Relaxed structures from a DFT study of Sc on Ru's site at the I2 stacking fault on (0001) in Ru (P63/mmc)

They can include metastable forms and reference structures, such as a clean host or a free molecule. Learned potentials proposed many of the starting structures, and made any amorphous part.

A guest at one site (Ru143Sc), relaxed in r2SCAN:
144
Lattice="8.1128 -4.6839 0 0 9.3679 0 -1.3521 -0.7807 25.6536" pbc="T T T"
Ru 6.764 -3.902 2.081
Ru 2.705 -1.56 2.079
Ru 5.411 -1.561 2.083
Ru 1.353 0.781 2.097
Ru 4.057 0.782 2.082
Ru 6.762 0.782 2.084
Ru 0.002 3.123 2.079
Ru 2.706 3.123 2.082
Ru 5.409 3.123 2.082
Ru 1.354 5.466 2.083
Ru 4.058 5.465 2.084
Ru 0.002 7.809 2.081
Ru 4.062 -2.342 4.212
Ru 6.765 -2.339 4.223
Ru 0.003 0.002 4.215
Ru 2.709 0.002 4.216
Ru 5.416 0.002 4.211
Ru 1.356 2.345 4.216
Ru 4.06 2.344 4.223
Ru 6.762 2.342 4.211
Ru 0.003 4.689 4.212
Ru 2.71 4.689 4.211
Ru 5.409 4.685 4.211
Ru 1.356 7.028 4.223
Ru 6.757 -3.899 6.339
Ru 2.703 -1.567 6.339
Ru 4.062 0.785 6.342
Ru -0.006 3.125 6.339
Ru 2.711 3.126 6.342
Ru 0.002 7.801 6.339
Ru 5.415 -1.564 6.36
Ru 1.353 0.781 6.361
Ru 6.762 0.781 6.352
Ru 5.404 3.12 6.359
Ru 1.353 5.472 6.36
Ru 4.057 5.466 6.352
Ru -0.013 -0.007 8.429
Ru 2.72 -0.007 8.433
Ru 1.354 2.359 8.433
Ru 6.782 -2.351 8.484
Ru 4.061 -2.341 8.459
Ru 5.413 -0.001 8.459
Ru 4.042 2.333 8.48
Ru 6.761 2.344 8.459
Ru 0.003 4.688 8.459
Ru 2.706 4.688 8.459
Ru 5.411 4.684 8.459
Ru 1.354 7.049 8.484
Ru 6.668 -3.92 10.612
Ru 2.751 -1.633 10.612
Ru 5.4 -1.565 10.598
Ru 4.13 0.763 10.612
Ru 6.749 0.775 10.599
Ru 5.401 3.118 10.598
Ru -0.038 3.199 10.612
Ru 2.725 3.196 10.612
Ru 1.345 5.459 10.598
Ru 4.046 5.457 10.599
Ru -0.061 7.735 10.612
Sc 1.34 0.774 10.687
Ru 5.443 -3.102 12.844
Ru 4.032 -0.759 12.818
Ru 6.768 -0.803 12.842
Ru 5.391 1.581 12.84
Ru 1.358 3.871 12.818
Ru 4.065 3.879 12.84
Ru 6.801 3.927 12.821
Ru 0.035 6.265 12.844
Ru 2.688 6.263 12.842
Ru 1.362 -0.847 12.906
Ru -0.052 1.603 12.906
Ru 2.767 1.598 12.899
Ru 4.052 -2.343 14.976
Ru 6.748 -2.337 14.988
Ru -0.005 -0.003 14.983
Ru 2.706 -0.002 14.983
Ru 5.404 0.001 14.977
Ru 1.351 2.345 14.983
Ru 4.063 2.346 14.987
Ru 6.761 2.341 14.975
Ru -0.003 4.681 14.976
Ru 2.703 4.68 14.977
Ru 5.408 4.685 14.975
Ru 1.35 7.012 14.988
Ru 5.404 -3.123 17.09
Ru 1.351 -0.78 17.096
Ru 4.056 -0.781 17.084
Ru 6.758 -0.777 17.089
Ru 0 1.56 17.096
Ru 2.702 1.56 17.098
Ru 5.412 1.561 17.088
Ru 1.352 3.903 17.084
Ru 4.058 3.906 17.088
Ru 6.76 3.903 17.083
Ru -0.003 6.242 17.09
Ru 2.706 6.242 17.089
Ru 4.053 -2.344 19.229
Ru 6.755 -2.344 19.223
Ru -0.006 -0.004 19.229
Ru 2.702 -0.003 19.227
Ru 5.405 -0.002 19.23
Ru 1.348 2.342 19.227
Ru 4.053 2.34 19.222
Ru 6.757 2.341 19.229
Ru -0.003 4.682 19.229
Ru 2.7 4.682 19.23
Ru 5.406 4.681 19.229
Ru 1.348 7.022 19.223
Ru 5.407 -3.123 21.36
Ru 1.351 -0.782 21.359
Ru 4.055 -0.782 21.355
Ru 6.759 -0.782 21.357
Ru -0.001 1.561 21.359
Ru 2.704 1.561 21.361
Ru 5.406 1.56 21.357
Ru 1.351 3.903 21.355
Ru 4.054 3.902 21.357
Ru 6.76 3.903 21.357
Ru -0.001 6.245 21.36
Ru 2.702 6.244 21.357
Ru 4.055 -2.343 23.485
Ru 6.758 -2.343 23.481
Ru -0.003 -0.002 23.485
Ru 2.703 -0.001 23.483
Ru 5.405 -0.001 23.487
Ru 1.35 2.341 23.483
Ru 4.054 2.341 23.482
Ru 6.759 2.34 23.484
Ru -0.002 4.683 23.485
Ru 2.701 4.682 23.487
Ru 5.406 4.683 23.484
Ru 1.35 7.024 23.481
Ru 5.412 -3.122 25.612
Ru -1.349 -0.779 25.606
Ru 1.354 -0.779 25.608
Ru 4.059 -0.779 25.609
Ru 6.762 -0.779 25.61
Ru 0.002 1.562 25.608
Ru 2.706 1.562 25.613
Ru 5.411 1.562 25.611
Ru 1.355 3.904 25.609
Ru 4.059 3.905 25.611
Ru 0.002 6.247 25.612
Ru 2.706 6.246 25.61

A guest at one site (Ru143Sc), relaxed in r2SCAN:
144
Lattice="8.1128 -4.6839 0 0 9.3679 0 -1.3521 -0.7807 25.6536" pbc="T T T"
Ru 6.761 -3.902 2.084
Ru 2.704 -1.559 2.086
Ru 5.409 -1.559 2.077
Ru 1.355 0.782 2.084
Ru 4.06 0.783 2.076
Ru 6.762 0.78 2.076
Ru 0.002 3.122 2.086
Ru 2.708 3.124 2.076
Ru 5.412 3.125 2.087
Ru 1.355 5.464 2.077
Ru 4.057 5.466 2.076
Ru 0.001 7.806 2.084
Ru 4.059 -2.338 4.218
Ru 6.767 -2.328 4.2
Ru 0.004 0.002 4.234
Ru 2.718 -0.004 4.201
Ru 5.413 0.003 4.212
Ru 4.062 2.345 4.217
Ru 6.755 2.34 4.202
Ru 1.355 2.356 4.201
Ru 0.004 4.684 4.218
Ru 2.709 4.687 4.212
Ru 5.403 4.68 4.202
Ru 1.368 7.025 4.2
Ru 6.746 -3.893 6.309
Ru 5.405 -1.559 6.349
Ru 1.371 0.791 6.309
Ru 4.06 0.784 6.349
Ru 6.762 0.777 6.35
Ru 2.709 3.124 6.349
Ru 1.353 5.46 6.349
Ru 4.054 5.468 6.35
Ru 0.002 7.789 6.309
Ru 2.694 -1.555 6.359
Ru 0 3.11 6.359
Ru 5.421 3.13 6.361
Ru 4.059 -2.34 8.468
Ru 6.75 -2.307 8.47
Sc 0.004 0.002 8.542
Ru 2.744 -0.006 8.471
Ru 5.411 0.001 8.476
Ru 4.058 2.343 8.466
Ru 6.741 2.317 8.472
Ru 1.367 2.379 8.471
Ru 0.003 4.685 8.468
Ru 2.707 4.686 8.476
Ru 5.377 4.679 8.472
Ru 1.377 6.999 8.47
Ru 2.672 -1.558 10.593
Ru 5.39 -1.579 10.611
Ru 4.041 0.795 10.612
Ru 6.771 0.772 10.613
Ru -0.013 3.093 10.593
Ru 2.709 3.102 10.612
Ru 5.417 3.128 10.594
Ru 1.327 5.458 10.611
Ru 4.054 5.477 10.613
Ru 6.682 -3.867 10.699
Ru 1.416 0.818 10.703
Ru -0.008 7.72 10.699
Ru 5.408 -3.115 12.841
Ru 1.348 -0.77 12.839
Ru 6.76 -0.77 12.849
Ru 0.007 1.553 12.839
Ru 2.714 1.567 12.836
Ru 6.78 3.914 12.842
Ru 0.006 6.241 12.841
Ru 2.713 6.24 12.849
Ru 4.074 -0.77 12.851
Ru 5.419 1.556 12.85
Ru 1.37 3.914 12.851
Ru 4.057 3.915 12.85
Ru 4.049 -2.34 14.977
Ru 6.755 -2.343 14.984
Ru -0.002 -0.001 14.981
Ru 2.704 -0.001 14.982
Ru 5.406 -0.002 14.971
Ru 1.351 2.342 14.982
Ru 4.058 2.343 14.978
Ru 6.758 2.339 14.982
Ru -0.002 4.676 14.977
Ru 2.702 4.682 14.971
Ru 5.405 4.683 14.982
Ru 1.348 7.022 14.984
Ru 5.406 -3.122 17.086
Ru 1.352 -0.782 17.089
Ru 4.056 -0.78 17.093
Ru 6.758 -0.781 17.091
Ru -0.001 1.562 17.089
Ru 2.704 1.561 17.084
Ru 5.408 1.56 17.091
Ru 1.352 3.902 17.093
Ru 4.055 3.904 17.091
Ru 6.758 3.902 17.089
Ru -0.001 6.243 17.086
Ru 2.703 6.243 17.091
Ru 4.052 -2.343 19.223
Ru 6.756 -2.346 19.227
Ru -0.005 -0.003 19.223
Ru 2.699 -0.001 19.224
Ru 5.404 -0.003 19.219
Ru 1.349 2.338 19.224
Ru 4.054 2.341 19.225
Ru 6.758 2.34 19.226
Ru -0.004 4.681 19.223
Ru 2.7 4.681 19.219
Ru 5.406 4.682 19.226
Ru 1.346 7.024 19.227
Ru 5.406 -3.122 21.353
Ru 1.351 -0.782 21.355
Ru 4.055 -0.781 21.356
Ru 6.759 -0.782 21.355
Ru -0.001 1.561 21.355
Ru 2.703 1.561 21.353
Ru 5.407 1.56 21.355
Ru 1.351 3.902 21.356
Ru 4.054 3.902 21.355
Ru 6.76 3.903 21.361
Ru 0 6.243 21.353
Ru 2.702 6.244 21.355
Ru 4.054 -2.343 23.481
Ru 6.758 -2.344 23.483
Ru -0.003 -0.002 23.478
Ru 2.702 -0.001 23.481
Ru 5.407 -0.001 23.479
Ru 1.351 2.341 23.481
Ru 4.055 2.341 23.483
Ru 6.759 2.342 23.479
Ru -0.002 4.683 23.481
Ru 2.702 4.683 23.479
Ru 5.408 4.683 23.479
Ru 1.349 7.024 23.483
Ru 2.706 -3.121 25.606
Ru 5.412 -3.121 25.604
Ru -1.349 -0.779 25.62
Ru 1.353 -0.78 25.604
Ru 4.059 -0.779 25.609
Ru 0.001 1.562 25.604
Ru 2.708 1.563 25.605
Ru 5.411 1.564 25.604
Ru -1.35 3.904 25.606
Ru 1.355 3.905 25.609
Ru 4.061 3.904 25.604
Ru 0.003 6.248 25.604

A guest at one site (Ru143Sc), relaxed in r2SCAN:
144
Lattice="8.1128 -4.6839 0 0 9.3679 0 -1.3521 -0.7807 25.6536" pbc="T T T"
Ru 6.753 -3.894 2.068
Ru 2.703 -1.573 2.067
Ru 5.412 -1.561 2.081
Ru 1.354 0.782 2.099
Ru 4.068 0.79 2.068
Ru 6.762 0.782 2.078
Ru -0.011 3.127 2.067
Ru 2.718 3.128 2.068
Ru 5.408 3.123 2.08
Ru 1.354 5.467 2.081
Ru 4.058 5.465 2.078
Ru 0.004 7.795 2.068
Ru 4.065 -2.339 4.211
Ru 6.774 -2.344 4.226
Ru -0.021 -0.012 4.162
Ru 2.733 -0.013 4.164
Ru 5.413 -0.002 4.211
Ru 4.052 2.34 4.226
Ru 6.76 2.346 4.211
Ru 1.355 2.373 4.164
Ru 0.007 4.69 4.211
Ru 2.705 4.689 4.211
Ru 5.412 4.681 4.211
Ru 1.357 7.039 4.226
Ru 6.72 -3.898 6.361
Ru 2.721 -1.6 6.362
Ru 5.407 -1.561 6.363
Sc 1.353 0.781 6.355
Ru 4.097 0.786 6.362
Ru 6.761 0.781 6.365
Ru 5.41 3.123 6.365
Ru -0.025 3.156 6.362
Ru 2.73 3.155 6.362
Ru 1.352 5.463 6.363
Ru 4.057 5.465 6.365
Ru -0.015 7.769 6.361
Ru 4.064 -2.341 8.486
Ru 6.774 -2.346 8.473
Ru -0.017 -0.01 8.528
Ru 2.724 -0.009 8.529
Ru 5.413 -0.004 8.486
Ru 4.049 2.338 8.473
Ru 6.757 2.344 8.486
Ru 1.354 2.363 8.529
Ru 0.005 4.69 8.486
Ru 2.703 4.69 8.486
Ru 5.408 4.68 8.486
Ru 1.355 7.039 8.473
Ru 6.738 -3.912 10.633
Ru 2.704 -1.578 10.634
Ru 5.399 -1.565 10.61
Ru 1.341 0.774 10.588
Ru 4.064 0.772 10.633
Ru 6.75 0.774 10.618
Ru -0.015 3.13 10.634
Ru 2.7 3.134 10.633
Ru 5.401 3.118 10.613
Ru 1.344 5.458 10.61
Ru 4.045 5.459 10.618
Ru -0.018 7.791 10.633
Ru 5.421 -3.119 12.846
Ru 4.061 -0.774 12.841
Ru 6.774 -0.777 12.845
Ru 5.412 1.565 12.843
Ru 1.36 3.904 12.841
Ru 4.061 3.905 12.843
Ru 6.776 3.912 12.842
Ru 0.01 6.254 12.846
Ru 2.714 6.255 12.845
Ru 1.361 -0.783 12.852
Ru 0.003 1.57 12.852
Ru 2.72 1.57 12.853
Ru 4.054 -2.343 14.978
Ru 6.758 -2.343 14.976
Ru -0.002 -0.001 14.977
Ru 2.702 -0.001 14.975
Ru 5.407 -0.001 14.979
Ru 1.35 2.341 14.975
Ru 4.055 2.341 14.976
Ru 6.759 2.34 14.977
Ru -0.002 4.682 14.978
Ru 2.703 4.683 14.979
Ru 5.406 4.683 14.977
Ru 1.35 7.024 14.976
Ru 5.408 -3.124 17.087
Ru 1.351 -0.78 17.087
Ru 4.056 -0.781 17.085
Ru 6.759 -0.78 17.086
Ru 0 1.56 17.087
Ru 2.703 1.561 17.087
Ru 5.409 1.56 17.085
Ru 1.352 3.903 17.085
Ru 4.056 3.904 17.085
Ru 6.76 3.903 17.085
Ru -0.001 6.245 17.087
Ru 2.704 6.244 17.086
Ru 4.053 -2.343 19.221
Ru 6.757 -2.344 19.22
Ru -0.005 -0.003 19.227
Ru 2.701 -0.002 19.221
Ru 5.404 -0.003 19.223
Ru 1.349 2.34 19.221
Ru 4.053 2.34 19.219
Ru 6.757 2.341 19.221
Ru -0.003 4.681 19.221
Ru 2.699 4.681 19.223
Ru 5.406 4.682 19.221
Ru 1.349 7.023 19.22
Ru 5.406 -3.123 21.352
Ru 1.351 -0.781 21.35
Ru 4.055 -0.782 21.351
Ru 6.759 -0.781 21.351
Ru -0.001 1.56 21.35
Ru 2.703 1.561 21.353
Ru 5.407 1.561 21.351
Ru 1.351 3.903 21.351
Ru 4.055 3.903 21.351
Ru 6.76 3.903 21.351
Ru -0.001 6.244 21.352
Ru 2.703 6.244 21.351
Ru 4.054 -2.343 23.477
Ru 6.757 -2.344 23.474
Ru -0.002 -0.001 23.489
Ru 2.701 0 23.475
Ru 5.407 -0.001 23.479
Ru 1.35 2.339 23.475
Ru 4.054 2.34 23.476
Ru 6.76 2.342 23.475
Ru -0.002 4.683 23.477
Ru 2.702 4.683 23.479
Ru 5.408 4.684 23.475
Ru 1.348 7.024 23.474
Ru 5.412 -3.122 25.609
Ru 1.356 -0.78 25.607
Ru 4.06 -0.78 25.602
Ru 6.762 -0.777 25.602
Ru 0.002 1.564 25.607
Ru 2.706 1.562 25.608
Ru 5.41 1.562 25.601
Ru 1.355 3.906 25.602
Ru 4.057 3.904 25.601
Ru 6.762 3.904 25.607
Ru 0.002 6.247 25.609
Ru 2.708 6.245 25.602

A guest at one site (Ru143Sc), relaxed in r2SCAN:
144
Lattice="8.1128 -4.6839 0 0 9.3679 0 -1.3521 -0.7807 25.6536" pbc="T T T"
Ru 6.721 -3.897 2.089
Ru 2.721 -1.599 2.089
Ru 5.408 -1.56 2.088
Sc 1.354 0.782 2.096
Ru 4.098 0.787 2.089
Ru 6.762 0.782 2.089
Ru 5.412 3.124 2.088
Ru -0.024 3.157 2.089
Ru 2.73 3.156 2.089
Ru 1.353 5.463 2.088
Ru 4.058 5.465 2.089
Ru -0.014 7.769 2.089
Ru 4.065 -2.338 4.235
Ru 6.776 -2.345 4.218
Ru 5.414 -0.002 4.236
Ru 4.051 2.339 4.219
Ru 6.761 2.346 4.235
Ru 0.007 4.689 4.235
Ru 2.705 4.689 4.236
Ru 5.412 4.682 4.235
Ru 1.357 7.04 4.218
Ru -0.021 -0.012 4.284
Ru 2.732 -0.013 4.284
Ru 1.355 2.373 4.284
Ru 6.753 -3.894 6.383
Ru 2.702 -1.573 6.385
Ru 5.411 -1.563 6.368
Ru 1.353 0.781 6.354
Ru 4.066 0.79 6.383
Ru 6.762 0.781 6.373
Ru -0.011 3.126 6.385
Ru 2.717 3.126 6.383
Ru 5.407 3.122 6.369
Ru 1.352 5.468 6.368
Ru 4.057 5.465 6.373
Ru 0.004 7.795 6.383
Ru 4.061 -2.342 8.486
Ru 6.763 -2.341 8.48
Ru 0.002 0.001 8.481
Ru 2.707 0.001 8.482
Ru 5.412 0 8.486
Ru 1.355 2.343 8.482
Ru 4.058 2.343 8.481
Ru 6.761 2.343 8.486
Ru 0.002 4.687 8.486
Ru 2.706 4.687 8.486
Ru 5.409 4.684 8.486
Ru 1.354 7.028 8.48
Ru 6.753 -3.912 10.618
Ru 2.697 -1.567 10.62
Ru 5.398 -1.563 10.616
Ru 1.341 0.774 10.597
Ru 4.049 0.772 10.618
Ru 6.75 0.775 10.612
Ru -0.009 3.119 10.62
Ru 2.693 3.121 10.618
Ru 5.401 3.118 10.619
Ru 1.345 5.456 10.616
Ru 4.046 5.459 10.612
Ru -0.011 7.804 10.618
Ru 5.422 -3.116 12.844
Ru 1.365 -0.78 12.841
Ru 4.064 -0.778 12.835
Ru 6.772 -0.779 12.839
Ru 0.006 1.572 12.841
Ru 2.715 1.568 12.843
Ru 5.414 1.57 12.838
Ru 1.359 3.909 12.835
Ru 4.066 3.903 12.838
Ru 6.768 3.908 12.836
Ru 0.012 6.253 12.844
Ru 2.711 6.255 12.839
Ru 4.055 -2.343 14.97
Ru 6.759 -2.344 14.969
Ru -0.002 -0.001 14.972
Ru 2.702 0 14.97
Ru 5.406 -0.002 14.971
Ru 1.351 2.34 14.97
Ru 4.054 2.34 14.969
Ru 6.76 2.34 14.969
Ru -0.002 4.683 14.97
Ru 2.702 4.682 14.971
Ru 5.407 4.684 14.969
Ru 1.35 7.026 14.969
Ru 5.408 -3.124 17.081
Ru 1.35 -0.78 17.078
Ru 4.056 -0.781 17.078
Ru 6.759 -0.781 17.079
Ru -0.001 1.559 17.078
Ru 2.703 1.561 17.082
Ru 5.409 1.56 17.078
Ru 1.352 3.903 17.078
Ru 4.055 3.904 17.078
Ru 6.761 3.904 17.076
Ru -0.001 6.245 17.081
Ru 2.703 6.244 17.079
Ru 4.053 -2.344 19.213
Ru 6.756 -2.346 19.211
Ru -0.004 -0.002 19.231
Ru 2.699 -0.001 19.212
Ru 5.405 -0.002 19.216
Ru 1.348 2.338 19.212
Ru 4.052 2.339 19.211
Ru 6.758 2.341 19.212
Ru -0.004 4.682 19.213
Ru 2.701 4.682 19.216
Ru 5.406 4.682 19.212
Ru 1.346 7.023 19.211
Ru 1.353 -0.782 21.348
Ru 4.057 -0.782 21.342
Ru 6.758 -0.779 21.343
Ru -0.001 1.563 21.348
Ru 5.406 1.559 21.343
Ru 1.352 3.905 21.342
Ru 4.053 3.902 21.343
Ru 6.758 3.902 21.348
Ru 2.704 6.243 21.343
Ru 5.407 -3.124 21.351
Ru 2.703 1.56 21.351
Ru -0.002 6.244 21.351
Ru 4.056 -2.344 23.479
Ru 6.746 -2.34 23.461
Ru -0.002 -0.001 23.49
Ru 2.711 0.007 23.462
Ru 5.406 -0.002 23.474
Ru 1.362 2.345 23.462
Ru 4.052 2.34 23.478
Ru 6.762 2.329 23.463
Ru -0.002 4.685 23.479
Ru 2.701 4.683 23.474
Ru 5.397 4.691 23.463
Ru 1.347 7.012 23.461
Ru 2.711 -3.121 25.601
Ru 5.422 -3.127 25.617
Ru 1.376 -0.793 25.555
Ru 4.06 -0.783 25.601
Ru 0.001 1.588 25.555
Ru 2.697 1.557 25.616
Ru 5.407 1.563 25.6
Ru -1.348 3.908 25.601
Ru 1.352 3.908 25.601
Ru 4.057 3.901 25.6
Ru 6.74 3.891 25.554
Ru 0.003 6.259 25.617

A guest at one site (Ru143Sc), relaxed in r2SCAN:
144
Lattice="8.1128 -4.6839 0 0 9.3679 0 -1.3521 -0.7807 25.6536" pbc="T T T"
Ru 6.738 -3.888 2.149
Ru 2.696 -1.556 2.085
Ru 5.405 -1.562 2.101
Ru 1.378 0.795 2.15
Ru 4.059 0.786 2.101
Ru 6.765 0.779 2.101
Ru 0 3.113 2.085
Ru 2.71 3.122 2.101
Ru 5.418 3.128 2.084
Ru 1.35 5.462 2.101
Ru 4.057 5.47 2.101
Ru 0.002 7.779 2.149
Ru 4.058 -2.339 4.229
Ru 6.768 -2.327 4.246
Ru 0.003 0.002 4.213
Ru 2.718 -0.007 4.245
Ru 5.412 0.002 4.234
Ru 4.062 2.345 4.231
Ru 6.752 2.34 4.245
Ru 1.353 2.357 4.245
Ru 0.004 4.684 4.229
Ru 2.708 4.686 4.234
Ru 5.402 4.677 4.245
Ru 1.369 7.024 4.246
Ru 6.76 -3.902 6.369
Ru 2.705 -1.56 6.367
Ru 5.407 -1.559 6.374
Ru 1.353 0.781 6.369
Ru 4.06 0.781 6.374
Ru 6.76 0.779 6.374
Ru 0.001 3.122 6.367
Ru 2.706 3.125 6.374
Ru 5.41 3.123 6.366
Ru 1.354 5.462 6.374
Ru 4.055 5.465 6.374
Ru 0.001 7.805 6.369
Ru 4.057 -2.341 8.482
Ru 6.764 -2.34 8.483
Ru 0.002 0.001 8.471
Ru 2.706 0 8.483
Ru 5.41 0.001 8.481
Ru 1.353 2.343 8.483
Ru 4.06 2.344 8.483
Ru 6.762 2.345 8.482
Ru 0.002 4.684 8.482
Ru 2.706 4.685 8.481
Ru 5.412 4.684 8.482
Ru 1.355 7.028 8.483
Ru 6.749 -3.905 10.612
Ru 2.693 -1.567 10.609
Ru 5.399 -1.568 10.61
Ru 1.345 0.777 10.614
Ru 4.047 0.777 10.611
Ru 6.754 0.777 10.612
Ru -0.01 3.116 10.609
Ru 2.696 3.116 10.611
Ru 5.399 3.117 10.609
Ru 1.342 5.46 10.61
Ru 4.049 5.46 10.612
Ru -0.008 7.797 10.612
Ru 5.416 -3.116 12.834
Ru 1.36 -0.775 12.835
Ru 4.068 -0.774 12.838
Ru 6.768 -0.772 12.837
Ru 0.009 1.565 12.835
Ru 2.71 1.565 12.833
Ru 5.418 1.564 12.836
Ru 1.364 3.91 12.838
Ru 4.064 3.91 12.836
Ru 6.773 3.911 12.844
Ru 0.01 6.249 12.834
Ru 2.715 6.248 12.837
Ru 4.054 -2.342 14.966
Ru 6.759 -2.343 14.968
Ru -0.003 -0.002 14.966
Ru 2.702 -0.001 14.966
Ru 5.407 -0.001 14.966
Ru 1.35 2.341 14.966
Ru 4.055 2.341 14.967
Ru 6.759 2.342 14.965
Ru -0.001 4.682 14.966
Ru 2.703 4.683 14.966
Ru 5.408 4.682 14.965
Ru 1.35 7.025 14.968
Ru 5.409 -3.123 17.072
Ru 1.351 -0.782 17.073
Ru 4.056 -0.781 17.076
Ru 6.76 -0.782 17.075
Ru -0.002 1.56 17.073
Ru 2.704 1.561 17.074
Ru 5.408 1.562 17.073
Ru 1.352 3.903 17.076
Ru 4.057 3.902 17.073
Ru 6.76 3.903 17.09
Ru 0 6.245 17.072
Ru 2.702 6.245 17.075
Ru 4.051 -2.343 19.209
Ru 6.757 -2.346 19.218
Ru -0.003 -0.001 19.216
Ru 2.702 -0.002 19.208
Ru 5.404 -0.004 19.209
Ru 1.35 2.341 19.208
Ru 4.054 2.341 19.217
Ru 6.757 2.338 19.215
Ru -0.003 4.68 19.209
Ru 2.699 4.682 19.209
Ru 5.403 4.683 19.215
Ru 1.347 7.025 19.218
Ru 5.409 -3.111 21.332
Ru 1.361 -0.79 21.333
Ru 4.055 -0.781 21.343
Ru 6.759 -0.784 21.349
Ru -0.003 1.574 21.333
Ru 2.704 1.561 21.348
Ru 5.395 1.555 21.334
Ru 1.351 3.902 21.343
Ru 4.044 3.895 21.334
Ru 0.011 6.24 21.332
Ru 2.701 6.246 21.349
Ru 6.759 3.902 21.363
Ru 0.02 0.011 23.424
Ru 6.76 2.315 23.425
Ru 5.385 4.696 23.425
Ru 6.757 -2.356 23.487
Ru 4.05 -2.344 23.472
Ru 2.703 0.002 23.473
Ru 5.408 -0.005 23.472
Ru 1.353 2.34 23.473
Ru 4.064 2.346 23.487
Ru -0.005 4.679 23.472
Ru 2.7 4.686 23.472
Ru 1.339 7.03 23.487
Ru 2.709 -3.122 25.613
Ru 5.396 -3.083 25.613
Sc -1.351 -0.78 25.619
Ru 1.395 -0.786 25.613
Ru 4.058 -0.779 25.613
Ru 5.386 1.531 25.613
Ru 0.017 1.601 25.613
Ru 2.704 1.561 25.613
Ru -1.349 3.907 25.613
Ru 1.354 3.904 25.613
Ru 4.019 3.899 25.613
Ru 0.028 6.214 25.613
